Relaxed surfaces of Sc3C6Mo6In4Mg2 (P-3c1)

Miller indices refer to the conventional cell with roughly a = 5.4 Å, c = 25.1 Å. A slab's termination, or an adsorbate's site, needn't be the most stable one. Unless it was free, the lattice is the bulk crystal's, which may come from another functional.

A (0001) slab with O added as an adsorbate (C36In24Mg12Mo36OSc18, net moment 0.8 μB), relaxed in r2SCAN with the first 63 atoms held:
127
Lattice="0 9.3843 0 -8.1271 4.6922 0 0 0 37.3481" pbc="T T F"
In 0 0 6.215
In -2.709 1.564 6.213
Mg -5.418 3.128 6.244
Mg 0 3.128 6.244
In -2.709 4.692 6.215
In -5.418 6.256 6.213
In 0 6.256 6.213
Mg -2.709 7.82 6.244
In -5.418 9.384 6.215
Mo -1.819 3.127 8.59
Mo -4.51 4.704 8.59
Mo -7.217 6.246 8.59
Mo -1.799 6.246 8.59
Mo -4.528 7.819 8.59
Mo -7.219 9.396 8.59
Mo -1.801 9.396 8.59
Mo -4.508 10.938 8.59
Mo -7.237 12.511 8.59
C -0.903 1.564 9.661
C -3.612 3.128 9.661
C -6.321 4.692 9.661
C -0.903 4.692 9.661
C -3.612 6.256 9.661
C -6.321 7.82 9.661
C -0.903 7.82 9.661
C -3.612 9.384 9.661
C -6.321 10.948 9.661
Sc 0 0 11.101
Sc -2.709 1.564 11.105
Sc -5.418 3.128 11.09
Sc 0 3.128 11.09
Sc -2.709 4.692 11.101
Sc -5.418 6.256 11.105
Sc 0 6.256 11.105
Sc -2.709 7.82 11.09
Sc -5.418 9.384 11.101
C -1.797 3.129 12.549
C -4.519 4.684 12.549
C -7.229 6.264 12.549
C -1.811 6.264 12.549
C -4.506 7.821 12.549
C -7.228 9.376 12.549
C -1.81 9.376 12.549
C -4.52 10.956 12.549
C -7.215 12.513 12.549
Mo -0.9 1.564 13.607
Mo -3.613 3.13 13.607
Mo -6.322 4.69 13.607
Mo -0.904 4.69 13.607
Mo -3.609 6.256 13.607
Mo -6.322 7.823 13.607
Mo -0.904 7.823 13.607
Mo -3.613 9.382 13.607
Mo -6.318 10.948 13.607
In -5.418 3.128 15.936
In 0 3.128 15.936
In -2.709 7.82 15.936
In 0 0 15.981
Mg -2.709 1.564 16.007
In -2.709 4.692 15.981
Mg -5.418 6.256 16.007
Mg 0 6.256 16.007
In -5.418 9.384 15.981
Mg -5.429 3.14 18.838
Mg -0.01 3.141 18.837
Mg -2.719 7.835 18.836
In -0.01 0.012 18.866
In -2.718 1.576 18.913
In -2.717 4.702 18.865
In -5.431 6.268 18.913
In -0.007 6.268 18.915
In -5.428 9.397 18.866
Mo -0.914 1.576 21.247
Mo -3.62 3.137 21.242
Mo -6.332 4.704 21.243
Mo -0.909 4.704 21.245
Mo -3.622 6.267 21.242
Mo -6.33 7.834 21.242
Mo -0.907 7.835 21.244
Mo -3.623 9.401 21.242
Mo -6.33 10.959 21.243
C -1.819 3.131 22.294
C -4.529 4.712 22.287
C -7.225 6.268 22.293
C -1.804 6.268 22.284
C -4.53 7.826 22.287
C -7.237 9.405 22.295
C -1.818 9.407 22.293
C -4.512 10.96 22.294
C -7.239 12.518 22.295
Sc -5.429 3.139 23.74
Sc -0.009 3.139 23.75
Sc -2.717 4.702 23.732
Sc -5.431 6.269 23.746
Sc -2.717 7.836 23.729
Sc -5.429 9.399 23.743
Sc -0.009 0.014 23.752
Sc -2.715 1.577 23.762
Sc -0.007 6.269 23.753
C -0.911 1.576 25.215
C -3.623 3.138 25.181
C -6.335 4.697 25.186
C -0.913 4.699 25.182
C -3.624 6.269 25.153
C -6.334 7.841 25.186
C -0.913 7.84 25.182
C -3.623 9.399 25.18
C -6.32 10.961 25.18
Mo -4.514 4.698 26.223
Mo -1.837 6.27 26.217
Mo -4.512 7.839 26.223
Mo -1.821 3.168 26.252
Mo -7.221 6.269 26.257
Mo -7.223 9.412 26.256
Mo -1.823 9.369 26.252
Mo -4.529 10.962 26.259
Mo -7.222 12.509 26.256
In -5.377 3.144 28.622
In -8.124 4.715 28.6
In -2.722 4.715 28.589
Mg -5.382 6.269 28.554
Mg -0.034 6.269 28.603
In -8.123 7.822 28.601
In -2.723 7.823 28.59
In -5.377 9.394 28.621
Mg -2.585 1.577 28.84
O -0.884 1.576 29.782

A (0001) slab with O added as an adsorbate (C36In24Mg12Mo36OSc18, net moment 0.3 μB), relaxed in r2SCAN with the first 63 atoms held:
127
Lattice="0 9.3843 0 -8.1271 4.6922 0 0 0 37.3481" pbc="T T F"
In 0 0 6.215
In -2.709 1.564 6.213
Mg -5.418 3.128 6.244
Mg 0 3.128 6.244
In -2.709 4.692 6.215
In -5.418 6.256 6.213
In 0 6.256 6.213
Mg -2.709 7.82 6.244
In -5.418 9.384 6.215
Mo -1.819 3.127 8.59
Mo -4.51 4.704 8.59
Mo -7.217 6.246 8.59
Mo -1.799 6.246 8.59
Mo -4.528 7.819 8.59
Mo -7.219 9.396 8.59
Mo -1.801 9.396 8.59
Mo -4.508 10.938 8.59
Mo -7.237 12.511 8.59
C -0.903 1.564 9.661
C -3.612 3.128 9.661
C -6.321 4.692 9.661
C -0.903 4.692 9.661
C -3.612 6.256 9.661
C -6.321 7.82 9.661
C -0.903 7.82 9.661
C -3.612 9.384 9.661
C -6.321 10.948 9.661
Sc 0 0 11.101
Sc -2.709 1.564 11.105
Sc -5.418 3.128 11.09
Sc 0 3.128 11.09
Sc -2.709 4.692 11.101
Sc -5.418 6.256 11.105
Sc 0 6.256 11.105
Sc -2.709 7.82 11.09
Sc -5.418 9.384 11.101
C -1.797 3.129 12.549
C -4.519 4.684 12.549
C -7.229 6.264 12.549
C -1.811 6.264 12.549
C -4.506 7.821 12.549
C -7.228 9.376 12.549
C -1.81 9.376 12.549
C -4.52 10.956 12.549
C -7.215 12.513 12.549
Mo -0.9 1.564 13.607
Mo -3.613 3.13 13.607
Mo -6.322 4.69 13.607
Mo -0.904 4.69 13.607
Mo -3.609 6.256 13.607
Mo -6.322 7.823 13.607
Mo -0.904 7.823 13.607
Mo -3.613 9.382 13.607
Mo -6.318 10.948 13.607
In -5.418 3.128 15.936
In 0 3.128 15.936
In -2.709 7.82 15.936
In 0 0 15.981
Mg -2.709 1.564 16.007
In -2.709 4.692 15.981
Mg -5.418 6.256 16.007
Mg 0 6.256 16.007
In -5.418 9.384 15.981
Mg -5.415 3.145 18.838
Mg -8.123 7.837 18.84
Mg -2.706 7.837 18.838
In -2.706 1.581 18.916
In -8.124 4.709 18.865
In -2.705 4.71 18.867
In -5.415 6.273 18.914
In -5.415 9.4 18.865
In -8.124 10.966 18.915
Mo -0.901 1.579 21.245
Mo -3.608 3.144 21.246
Mo -6.318 4.712 21.24
Mo -0.899 4.713 21.247
Mo -3.609 6.274 21.243
Mo -6.314 7.838 21.243
Mo -0.898 7.839 21.242
Mo -3.61 9.401 21.243
Mo -6.317 10.964 21.241
C -1.808 3.137 22.292
C -4.516 4.72 22.294
C -7.209 6.273 22.294
C -1.794 6.275 22.298
C -4.517 7.83 22.298
C -7.222 9.41 22.297
C -1.809 9.408 22.297
C -4.502 10.962 22.297
C -7.226 12.521 22.293
Sc -5.416 3.145 23.74
Sc -8.123 4.708 23.743
Sc -2.711 4.717 23.741
Sc -8.114 7.837 23.738
Sc -2.708 7.838 23.747
Sc -5.413 9.4 23.75
Sc -2.709 1.574 23.754
Sc -5.414 6.275 23.759
Sc -8.123 10.967 23.753
C -0.895 1.573 25.186
C -3.618 3.145 25.186
C -6.319 4.707 25.173
C -0.896 4.716 25.18
C -3.609 6.272 25.194
C -6.317 7.837 25.194
C -0.907 7.843 25.185
C -3.606 9.406 25.199
C -6.309 10.961 25.184
Mo -1.795 3.156 26.175
Mo -7.218 12.532 26.234
Mo -4.526 4.7 26.263
Mo -7.221 6.259 26.263
Mo -1.811 6.283 26.261
Mo -4.503 7.851 26.262
Mo -7.209 9.398 26.261
Mo -1.798 9.387 26.271
Mo -4.526 10.965 26.272
In -2.747 4.733 28.576
Mg -5.405 6.291 28.63
In -8.083 7.813 28.577
Mg -8.1 11.006 28.577
In -5.472 12.531 28.62
In -8.094 14.044 28.619
In -2.7 7.856 28.659
In -5.401 9.415 28.659
Mg -2.669 1.643 28.761
O -1.804 3.144 29.66
